Relaxed structures: P3121 BaZnO2(10-12) on Fd-3m Ge(110)

1 cell of BaZnO2(10-12) on 3 of Ge(110), with [1-210] along [001]; the film is strained by −1.4% and −3.5% in the plane and +2.6% along its normal. The learned potential PET-MAD placed the film on the substrate, for up to three pairs of terminations. DFT then relaxed up to 6 Å on each side of the interface, with the rest of the substrate held and the rest of the film rigid, and the same atoms of each slab alone.

The interface (21 Ba, 66 Ge, 6 H, 42 O and 21 Zn atoms), relaxed in r2SCAN+rVV10:
156
Lattice="0 5.658 0 -12.0024 0 0 0 0 56" pbc="T T F"
H -10.001 5.136 6.847
H -6 5.136 6.847
H -1.999 5.136 6.847
H -11.991 1.942 6.851
H -7.991 1.942 6.851
H -3.99 1.942 6.851
Ge -11.999 2.852 8.093
Ge -7.998 2.852 8.093
Ge -3.997 2.852 8.093
Ge -9.998 4.229 8.093
Ge -5.997 4.229 8.093
Ge -1.997 4.229 8.093
Ge -9.998 0.001 10.064
Ge -5.998 0.001 10.064
Ge -1.997 0.001 10.064
Ge -11.998 1.418 10.064
Ge -7.998 1.418 10.064
Ge -3.997 1.418 10.064
Ge -12.001 2.829 12.066
Ge -8 2.829 12.066
Ge -3.999 2.829 12.066
Ge -9.999 4.246 12.066
Ge -5.999 4.246 12.066
Ge -1.998 4.246 12.066
Ge -10.002 0 14.067
Ge -6.001 0 14.067
Ge -2 0 14.067
Ge -8.002 1.415 14.067
Ge -4.001 1.415 14.067
Ge 0 1.415 14.067
Ge -8.002 2.829 16.067
Ge -4.001 2.829 16.067
Ge 0 2.829 16.067
Ge -10.002 4.244 16.067
Ge -6.001 4.244 16.067
Ge -2 4.244 16.067
Ge -10.002 0 18.068
Ge -6.001 0 18.068
Ge -2 0 18.068
Ge -8.002 1.415 18.068
Ge -4.001 1.415 18.068
Ge 0 1.415 18.068
Ge -8.002 2.829 20.068
Ge -4.001 2.829 20.068
Ge 0 2.829 20.068
Ge -10.002 4.244 20.068
Ge -6.001 4.244 20.068
Ge -2 4.244 20.068
Ge -10.002 0 22.069
Ge -6.001 0 22.069
Ge -2 0 22.069
Ge -8.002 1.415 22.069
Ge -4.001 1.415 22.069
Ge 0 1.415 22.069
Ge -4.042 2.858 24.025
Ge -2.004 4.201 24.013
Ge -11.971 2.839 24.077
Ge -7.993 2.8 24.109
Ge -9.982 4.252 24.1
Ge -6.017 4.267 24.087
Ge -2.045 0.116 25.845
Ge -4.02 1.488 26.016
Ge -7.969 1.325 26.104
Ge -0.018 1.387 26.058
Ge -10.022 5.623 26.151
Ge -5.93 5.589 26.158
Ge -2.063 4.475 27.827
Ge -0.164 2.945 27.943
Ge -7.919 2.813 28.038
Ge -3.822 2.814 28.055
Ge -10.145 4.174 28.141
Ge -5.786 4.316 28.288
O -2.029 5.46 29.345
O -7.844 1.859 29.613
Zn -2.272 1.696 29.682
O -0.451 2.518 29.746
Ba -8.125 5.021 30.258
Zn -11.295 4.139 30.494
Ba -5.382 1.705 30.724
Zn -8.415 2.184 31.522
O -9.983 3.166 31.631
Ba -2.697 4.554 31.581
O -2.726 1.935 31.734
O -6.863 3.29 32.118
O -0.169 4.811 32.148
O -7.919 0.571 32.441
Ba -0.089 1.781 32.456
O -4.784 0.134 32.708
Zn -6.429 4.919 32.948
Zn -3.44 1.371 33.479
Ba -9.529 4.601 33.687
Zn -0.562 4.799 34.177
O -2.204 0.054 34.285
Ba -6.762 1.906 34.485
O -0.022 3.141 34.906
O -6.788 4.962 34.882
O -11.172 0.347 35.009
O -4.196 2.055 35.143
Ba -4.254 4.664 35.506
O -8.905 2.914 35.557
Zn -10.563 2.02 35.687
Ba -1.636 1.709 36.389
Zn -7.615 4.195 36.39
Zn -4.683 2.002 37.123
O -6.351 2.865 37.199
Ba -10.957 4.687 37.306
O -10.989 2.092 37.673
O -4.226 0.32 37.842
O -3.239 3.168 37.842
O -8.376 4.884 38.012
O -1.083 0.085 38.426
Ba -8.434 1.835 38.375
Zn -2.742 4.849 38.556
Zn -11.795 1.366 39.259
Ba -5.816 4.538 39.258
Zn -8.863 4.831 39.992
O -10.532 0.036 40.069
Ba -3.135 1.858 40.175
O -3.167 4.921 40.542
O -7.42 0.339 40.711
O -8.407 3.149 40.711
O -0.554 2.055 40.881
Ba -0.613 4.664 41.244
O -5.264 2.914 41.295
Zn -6.922 2.02 41.425
Ba -9.997 1.709 42.127
Zn -3.973 4.195 42.128
Zn -1.042 2.002 42.861
O -2.71 2.865 42.938
Ba -7.315 4.687 43.044
O -7.348 2.092 43.412
O -0.585 0.32 43.58
O -11.601 3.168 43.58
O -4.792 4.898 43.738
Ba -4.804 1.909 44.189
O -9.478 0.139 44.256
Zn -11.089 4.827 44.298
Zn -8.137 1.443 45.027
Ba -2.15 4.501 45.006
Zn -5.199 4.959 45.731
Ba -11.408 1.807 45.811
O -6.832 0.237 45.951
O -3.602 0.439 46.264
O -11.644 4.871 46.274
O -9.01 2.349 46.432
O -4.842 3.303 46.584
Ba -9.104 4.814 47.115
Zn -3.452 2.017 47.351
O -1.93 3.254 47.384
Zn -0.259 3.878 47.835
Ba -6.615 1.874 47.996
Ba -3.721 4.761 48.669
O -10.822 3.378 48.831
O -4.282 1.479 48.994
O -8.59 0.701 49.123
Zn -9.819 1.942 49.062

The strained slab of P3121 BaZnO2(10-12) alone (21 Ba, 42 O and 21 Zn atoms), relaxed in r2SCAN+rVV10:
84
Lattice="0 5.658 0 -12.0024 0 0 0 0 33.6" pbc="T T F"
O -2.993 0.674 6.974
O -7.313 1.453 7.109
Zn -1.782 1.928 7.067
O -0.768 3.363 7.24
Ba -7.89 4.751 7.388
Ba -4.997 1.864 8.066
Zn -11.337 3.88 8.244
Zn -8.15 2.014 8.749
O -9.657 3.273 8.714
Ba -2.493 4.792 8.991
O -6.739 3.317 9.47
O -2.537 2.295 9.606
O -7.989 0.452 9.849
O -11.956 4.863 9.812
O -4.76 0.246 10.091
Ba -0.152 1.789 10.281
Zn -6.391 4.964 10.341
Zn -3.444 1.433 11.025
Ba -9.459 4.52 11.073
O -2.143 0.09 11.804
Zn -0.527 4.795 11.787
Ba -6.754 1.913 11.888
O -6.766 4.907 12.342
O -11.09 0.33 12.518
O -0.024 3.137 12.512
O -4.183 2.043 12.678
Ba -4.242 4.652 13.041
O -8.893 2.902 13.092
Zn -10.551 2.008 13.222
Ba -1.623 1.697 13.924
Zn -7.602 4.183 13.925
Zn -4.671 1.99 14.659
O -6.339 2.853 14.735
Ba -10.944 4.675 14.841
O -10.977 2.079 15.209
O -4.214 0.308 15.377
O -3.227 3.156 15.377
O -8.364 4.872 15.547
Ba -8.422 1.823 15.91
O -1.071 0.073 15.961
Zn -2.729 4.837 16.091
Zn -11.783 1.353 16.794
Ba -5.804 4.526 16.793
Zn -8.851 4.819 17.527
O -10.52 0.024 17.604
Ba -3.122 1.846 17.71
O -3.155 4.908 18.078
O -7.408 0.327 18.246
O -8.394 3.137 18.246
O -0.542 2.043 18.416
O -5.252 2.902 18.83
Ba -0.6 4.652 18.779
Zn -6.91 2.008 18.96
Ba -9.985 1.697 19.662
Zn -3.961 4.183 19.663
Zn -1.029 1.99 20.396
O -2.698 2.853 20.473
Ba -7.303 4.675 20.579
O -7.335 2.079 20.947
O -0.573 0.308 21.115
O -11.588 3.156 21.115
O -4.779 4.886 21.273
Ba -4.792 1.897 21.724
O -9.466 0.127 21.791
Zn -11.077 4.815 21.834
Ba -2.138 4.489 22.541
Zn -8.125 1.431 22.562
Ba -11.395 1.795 23.346
Zn -5.187 4.946 23.266
O -6.82 0.224 23.486
O -3.59 0.427 23.8
O -11.632 4.858 23.809
O -8.998 2.337 23.967
O -4.83 3.291 24.119
Ba -9.092 4.801 24.651
Zn -3.44 2.005 24.886
O -1.918 3.242 24.919
Zn -0.247 3.865 25.37
Ba -6.603 1.861 25.531
Ba -3.709 4.748 26.204
O -10.81 3.365 26.366
O -4.269 1.467 26.529
Zn -9.807 1.93 26.597
O -8.578 0.689 26.659

The interface (21 Ba, 66 Ge, 6 H, 42 O and 21 Zn atoms), relaxed in r2SCAN+rVV10:
156
Lattice="0 5.658 0 -12.0024 0 0 0 0 56" pbc="T T F"
H -11.991 1.942 6.573
H -7.991 1.942 6.573
H -3.99 1.942 6.573
H -10.001 5.136 6.569
H -6 5.136 6.569
H -1.999 5.136 6.569
Ge -11.999 2.852 7.815
Ge -7.998 2.852 7.815
Ge -3.997 2.852 7.815
Ge -9.998 4.229 7.815
Ge -5.997 4.229 7.815
Ge -1.997 4.229 7.815
Ge -9.998 0.001 9.787
Ge -5.998 0.001 9.787
Ge -1.997 0.001 9.787
Ge -11.998 1.418 9.786
Ge -7.998 1.418 9.786
Ge -3.997 1.418 9.786
Ge -12.001 2.829 11.789
Ge -8 2.829 11.789
Ge -3.999 2.829 11.789
Ge -9.999 4.246 11.788
Ge -5.999 4.246 11.788
Ge -1.998 4.246 11.788
Ge -10.002 0 13.789
Ge -6.001 0 13.789
Ge -2 0 13.789
Ge -8.002 1.415 13.789
Ge -4.001 1.415 13.789
Ge 0 1.415 13.789
Ge -8.002 2.829 15.79
Ge -4.001 2.829 15.79
Ge 0 2.829 15.79
Ge -10.002 4.244 15.79
Ge -6.001 4.244 15.79
Ge -2 4.244 15.79
Ge -10.002 0 17.79
Ge -6.001 0 17.79
Ge -2 0 17.79
Ge -8.002 1.415 17.79
Ge -4.001 1.415 17.79
Ge 0 1.415 17.79
Ge -8.002 2.829 19.791
Ge -4.001 2.829 19.791
Ge 0 2.829 19.791
Ge -10.002 4.244 19.791
Ge -6.001 4.244 19.791
Ge -2 4.244 19.791
Ge -10.002 0 21.791
Ge -6.001 0 21.791
Ge -2 0 21.791
Ge -8.002 1.415 21.791
Ge -4.001 1.415 21.791
Ge 0 1.415 21.791
Ge -4.068 2.853 23.748
Ge -2.03 4.199 23.745
Ge -11.977 2.846 23.793
Ge -7.975 2.785 23.839
Ge -9.965 4.237 23.808
Ge -6.024 4.278 23.81
Ge -2.108 0.154 25.554
Ge -0.029 1.351 25.746
Ge -4.097 1.51 25.763
Ge -9.932 5.644 25.834
Ge -7.889 1.387 25.886
Ge -5.959 5.53 25.921
Ge -0.259 3.07 27.493
Ge -2.197 4.521 27.544
Ge -9.893 3.857 27.622
Ge -3.962 2.853 27.825
Ge -7.803 2.605 28.033
Ge -5.982 4.343 28.145
Ba -10.468 1.014 29.105
O -1.939 5.445 29.084
Zn -2.458 1.626 29.349
O -0.597 2.487 29.308
O -10.114 4.347 29.387
Ba -5.643 1.307 30.363
Zn -11.494 3.684 30.494
Ba -2.924 4.342 31.195
Zn -8.51 1.978 31.278
O -2.996 1.723 31.405
O -10.349 2.281 31.44
O -8.064 0.212 31.858
O -6.954 2.833 31.908
O -0.373 4.489 31.96
Ba -0.538 1.472 32.433
Zn -6.688 4.62 32.412
O -4.968 5.422 32.38
Zn -3.762 1.105 33.134
Ba -9.701 4.36 33.149
Zn -0.807 4.511 33.943
O -2.423 5.496 33.935
Ba -7.059 1.552 34.183
O -7.088 4.625 34.477
O -11.36 0.049 34.634
O -0.357 2.859 34.685
O -4.483 1.78 34.8
O -9.193 2.639 35.214
Ba -4.541 4.389 35.163
Zn -10.851 1.745 35.344
Ba -1.923 1.434 36.046
Zn -7.902 3.92 36.047
Zn -4.97 1.727 36.78
O -6.639 2.59 36.856
Ba -11.244 4.412 36.963
O -11.276 1.816 37.33
O -4.513 0.045 37.498
O -3.527 2.893 37.499
O -8.664 4.609 37.669
Ba -8.722 1.56 38.032
O -1.371 5.468 38.083
Zn -3.029 4.574 38.213
Zn -0.08 1.091 38.916
Ba -6.104 4.263 38.915
Zn -9.151 4.556 39.649
O -10.819 5.419 39.725
Ba -3.422 1.583 39.832
O -3.454 4.645 40.199
O -7.707 0.064 40.368
O -8.694 2.874 40.368
O -0.842 1.78 40.538
Ba -0.9 4.389 40.901
O -5.551 2.639 40.952
Zn -7.21 1.745 41.082
Ba -10.284 1.434 41.784
Zn -4.261 3.92 41.785
Zn -1.329 1.727 42.518
O -2.998 2.59 42.594
Ba -7.603 4.412 42.701
O -7.635 1.816 43.068
O -0.872 0.045 43.237
O -11.888 2.893 43.237
O -5.041 4.597 43.387
Ba -5.098 1.528 43.675
Zn -11.392 4.577 43.94
O -9.751 5.511 43.884
Zn -8.399 1.094 44.667
Ba -2.429 4.296 44.751
Zn -5.472 4.5 45.385
O -7.168 5.349 45.433
Ba -11.676 1.61 45.561
O -11.894 4.58 45.893
O -5.038 2.784 46.016
O -4.119 0.094 46.075
O -8.988 1.924 46.264
Zn -3.471 1.765 46.495
Ba -9.342 4.383 46.67
O -1.836 2.469 46.864
Ba -6.559 1.164 47.434
Zn -0.604 4.022 47.593
O -11.22 2.504 48.139
Zn -9.771 1.457 48.315
O -8.539 0.215 48.629
O -1.22 4.922 49.045
Ba -1.263 1.553 49.345

The strained slab of P3121 BaZnO2(10-12) alone (21 Ba, 42 O and 21 Zn atoms), relaxed in r2SCAN+rVV10:
84
Lattice="0 5.658 0 -12.0024 0 0 0 0 34.56" pbc="T T F"
Ba -10.893 1.545 6.872
O -10.902 4.882 7.135
O -3.604 0.201 7.567
Zn -2.377 1.449 7.892
O -0.912 2.479 8.063
Zn -11.539 4.033 8.614
Ba -5.577 1.153 8.785
O -10.315 2.442 9.34
Ba -2.792 4.365 9.55
Zn -8.666 1.748 9.692
O -3.121 1.884 9.923
O -7.996 0.08 10.111
O -7.102 2.762 10.196
O -0.249 4.575 10.31
Ba -0.446 1.591 10.651
O -4.957 5.333 10.75
Zn -6.652 4.482 10.815
Ba -9.698 4.289 11.428
Zn -3.735 1.077 11.527
Zn -0.735 4.57 12.273
O -2.393 5.478 12.306
Ba -7.041 1.52 12.539
O -7.08 4.598 12.808
O -11.247 0.034 12.961
O -0.325 2.868 12.989
O -4.474 1.774 13.142
Ba -4.532 4.383 13.505
O -9.184 2.633 13.557
Zn -10.842 1.739 13.687
Ba -1.914 1.428 14.389
Zn -7.893 3.914 14.39
Zn -4.961 1.721 15.123
O -6.63 2.584 15.199
Ba -11.235 4.406 15.305
O -11.267 1.811 15.673
O -4.505 0.039 15.841
O -3.518 2.887 15.841
O -8.655 4.603 16.011
Ba -8.713 1.554 16.374
O -1.362 5.462 16.426
Zn -3.02 4.568 16.556
Zn -0.071 1.085 17.259
Ba -6.095 4.257 17.258
Zn -9.142 4.55 17.992
O -10.81 5.413 18.068
Ba -3.413 1.577 18.174
O -3.446 4.639 18.542
O -7.698 0.058 18.71
O -8.685 2.868 18.71
O -0.833 1.774 18.88
Ba -0.891 4.383 19.243
O -5.542 2.633 19.295
Zn -7.201 1.739 19.425
Ba -10.275 1.428 20.127
Zn -4.252 3.914 20.128
Zn -1.32 1.721 20.861
O -2.989 2.584 20.937
Ba -7.594 4.406 21.043
O -7.626 1.811 21.411
O -0.863 0.039 21.579
O -11.879 2.887 21.579
O -5.032 4.591 21.73
Ba -5.089 1.523 22.018
O -9.742 5.505 22.226
Zn -11.383 4.572 22.283
Zn -8.39 1.088 23.01
Ba -2.42 4.29 23.093
Zn -5.463 4.494 23.728
O -7.159 5.343 23.775
Ba -11.667 1.604 23.904
O -11.885 4.574 24.235
O -4.11 0.088 24.418
O -5.029 2.778 24.359
O -8.979 1.918 24.606
Zn -3.462 1.759 24.837
Ba -9.333 4.377 25.013
O -1.827 2.463 25.206
Ba -6.55 1.158 25.777
Zn -0.595 4.016 25.935
O -11.211 2.498 26.481
Zn -9.762 1.451 26.658
O -8.53 0.209 26.971
O -1.211 4.916 27.388
Ba -1.254 1.547 27.688

The interface (21 Ba, 66 Ge, 6 H, 42 O and 21 Zn atoms), relaxed in r2SCAN+rVV10:
156
Lattice="0 5.658 0 -12.0024 0 0 0 0 56" pbc="T T F"
H -11.991 1.942 6.508
H -7.991 1.942 6.508
H -3.99 1.942 6.508
H -10.001 5.136 6.505
H -6 5.136 6.505
H -1.999 5.136 6.505
Ge -11.999 2.852 7.75
Ge -7.998 2.852 7.75
Ge -3.997 2.852 7.75
Ge -9.998 4.229 7.75
Ge -5.997 4.229 7.75
Ge -1.997 4.229 7.75
Ge -9.998 0.001 9.722
Ge -5.998 0.001 9.722
Ge -1.997 0.001 9.722
Ge -11.998 1.418 9.722
Ge -7.998 1.418 9.722
Ge -3.997 1.418 9.722
Ge -12.001 2.829 11.724
Ge -8 2.829 11.724
Ge -3.999 2.829 11.724
Ge -9.999 4.246 11.724
Ge -5.999 4.246 11.724
Ge -1.998 4.246 11.724
Ge -10.002 0 13.725
Ge -6.001 0 13.725
Ge -2 0 13.725
Ge -8.002 1.415 13.725
Ge -4.001 1.415 13.725
Ge 0 1.415 13.725
Ge -8.002 2.829 15.725
Ge -4.001 2.829 15.725
Ge 0 2.829 15.725
Ge -10.002 4.244 15.725
Ge -6.001 4.244 15.725
Ge -2 4.244 15.725
Ge -10.002 0 17.726
Ge -6.001 0 17.726
Ge -2 0 17.726
Ge -8.002 1.415 17.726
Ge -4.001 1.415 17.726
Ge 0 1.415 17.726
Ge -8.002 2.829 19.726
Ge -4.001 2.829 19.726
Ge 0 2.829 19.726
Ge -10.002 4.244 19.726
Ge -6.001 4.244 19.726
Ge -2 4.244 19.726
Ge -10.002 0 21.726
Ge -6.001 0 21.726
Ge -2 0 21.726
Ge -8.002 1.415 21.726
Ge -4.001 1.415 21.726
Ge 0 1.415 21.726
Ge -8.033 2.835 23.694
Ge -3.978 2.842 23.729
Ge -6.019 4.21 23.703
Ge -1.976 4.239 23.736
Ge -9.995 4.263 23.734
Ge -11.98 2.806 23.753
Ge -6.067 0.08 25.597
Ge -4.048 1.376 25.703
Ge -8.035 1.501 25.724
Ge -11.906 1.393 25.765
Ge -9.959 5.585 25.794
Ge -1.941 5.618 25.774
Ge -4.286 3.023 27.562
Ge -7.987 3.108 27.639
Ge -1.874 3.764 27.561
Ge -6.069 4.697 27.774
Ge -11.705 2.552 27.921
Ge -10.068 4.399 27.97
Ba -2.246 0.921 28.949
O -7.628 2.157 29.157
O -4.484 2.241 29.319
Zn -6.092 0.982 29.41
O -2.071 4.237 29.361
Ba -9.414 0.881 30.423
Zn -3.238 3.373 30.549
Ba -6.684 3.722 31.186
O -2.117 1.895 31.376
O -6.585 1.044 31.496
Zn -0.35 1.342 31.485
O -10.81 2.294 32.023
O -4.195 3.953 32.052
O -11.842 5.305 32.066
O -8.69 4.853 32.395
Ba -4.194 0.926 32.514
Zn -10.408 4.061 32.513
Zn -7.44 0.479 33.208
Ba -1.413 3.759 33.294
Zn -4.537 3.938 34.037
O -6.152 4.901 34.092
Ba -10.726 0.977 34.293
O -10.766 4.05 34.582
O -3.069 5.136 34.724
O -4.02 2.296 34.771
O -8.165 1.193 34.894
O -0.872 2.052 35.308
Ba -8.223 3.802 35.257
Zn -2.53 1.158 35.438
Ba -5.605 0.847 36.14
Zn -11.584 3.332 36.141
Zn -8.652 1.14 36.874
O -10.321 2.002 36.95
Ba -2.923 3.824 37.056
O -2.956 1.229 37.424
O -7.209 2.305 37.593
O -8.195 5.116 37.592
O -0.343 4.022 37.763
Ba -0.401 0.973 38.126
O -5.053 4.881 38.177
Zn -6.711 3.987 38.307
Zn -3.762 0.503 39.01
Ba -9.785 3.676 39.009
Zn -0.83 3.969 39.743
O -2.499 4.831 39.819
Ba -7.104 0.995 39.925
O -7.136 4.058 40.293
O -0.373 2.287 40.461
O -11.389 5.134 40.462
O -4.524 1.193 40.632
O -9.233 2.052 41.046
Ba -4.582 3.802 40.995
Zn -10.891 1.158 41.176
Ba -1.964 0.847 41.878
Zn -7.943 3.332 41.879
Zn -5.011 1.14 42.612
O -6.679 2.002 42.688
Ba -11.284 3.824 42.795
O -11.317 1.229 43.162
O -3.567 2.305 43.331
O -4.554 5.116 43.331
O -8.742 3.991 43.498
Ba -8.802 0.958 43.788
O -1.412 4.858 43.967
Zn -3.09 3.981 44.058
Zn -0.132 0.56 44.724
Ba -6.117 3.706 44.793
Zn -9.162 4.027 45.552
O -10.84 4.918 45.571
Ba -3.424 1 45.762
O -7.715 5.227 46.037
O -3.538 3.925 46.053
O -8.898 2.26 46.201
O -0.827 1.339 46.29
Zn -7.306 1.277 46.587
Ba -0.93 3.878 46.597
O -5.635 1.927 46.914
Ba -10.534 0.995 47.616
Zn -4.415 3.402 47.719
O -3.232 1.758 48.44
Zn -1.564 2.055 48.897
O -11.929 2.673 48.861
O -5.128 4.281 49.144
Ba -5.351 0.886 49.414

The strained slab of P3121 BaZnO2(10-12) alone (21 Ba, 42 O and 21 Zn atoms), relaxed in r2SCAN+rVV10:
84
Lattice="0 5.658 0 -12.0024 0 0 0 0 34.56" pbc="T T F"
Ba -2.177 0.848 6.887
O -2.377 4.21 7.126
Zn -5.941 1.974 7.413
O -7.574 2.61 7.43
O -4.27 1.703 7.876
Zn -3.091 3.375 8.586
Ba -8.962 0.952 8.72
O -1.872 1.863 9.372
Zn -0.19 1.234 9.704
Ba -6.535 3.836 9.702
O -6.654 1.29 9.989
O -10.603 2.213 10.136
O -11.74 5.188 10.239
O -3.943 3.891 10.252
Ba -4.062 0.953 10.547
O -8.625 4.875 10.711
Zn -10.303 3.987 10.753
Ba -1.364 3.682 11.478
Zn -7.343 0.523 11.569
Zn -4.39 3.939 12.257
O -6.07 4.812 12.322
Ba -10.678 0.93 12.526
O -10.72 3.982 12.805
O -3.978 2.231 12.96
O -2.928 5.078 12.975
O -8.129 1.167 13.152
Ba -8.187 3.777 13.514
O -0.836 2.026 13.566
Zn -2.494 1.132 13.696
Ba -5.569 0.821 14.398
Zn -11.548 3.307 14.399
Zn -8.616 1.114 15.132
O -10.285 1.977 15.208
Ba -2.887 3.799 15.314
O -2.92 1.204 15.682
O -7.173 2.28 15.851
O -8.159 5.09 15.85
O -0.307 3.996 16.02
Ba -0.365 0.948 16.384
O -5.017 4.855 16.435
Zn -6.675 3.961 16.565
Zn -3.726 0.478 17.268
Ba -9.749 3.65 17.267
Zn -0.794 3.943 18.001
O -2.463 4.806 18.077
Ba -7.068 0.97 18.183
O -7.1 4.033 18.551
O -0.337 2.261 18.719
O -11.353 5.109 18.72
O -4.488 1.167 18.89
O -9.197 2.026 19.304
Ba -4.546 3.777 19.253
Zn -10.855 1.132 19.434
Ba -1.928 0.821 20.136
Zn -7.907 3.307 20.137
Zn -4.975 1.114 20.87
O -6.643 1.977 20.946
Ba -11.249 3.799 21.052
O -11.281 1.204 21.42
O -3.531 2.28 21.589
O -4.518 5.09 21.588
O -8.706 3.966 21.756
Ba -8.766 0.933 22.046
O -1.376 4.832 22.225
Zn -3.054 3.955 22.316
Zn -0.096 0.534 22.982
Ba -6.081 3.681 23.051
Zn -9.126 4.002 23.81
O -10.804 4.893 23.829
Ba -3.388 0.975 24.02
O -3.502 3.899 24.311
O -7.679 5.201 24.295
O -0.791 1.313 24.548
O -8.862 2.235 24.459
Zn -7.271 1.252 24.845
Ba -0.895 3.853 24.855
O -5.599 1.901 25.172
Ba -10.498 0.97 25.874
Zn -4.379 3.377 25.977
O -3.196 1.733 26.698
O -11.893 2.648 27.119
Zn -1.528 2.03 27.155
O -5.092 4.255 27.402
Ba -5.315 0.861 27.672
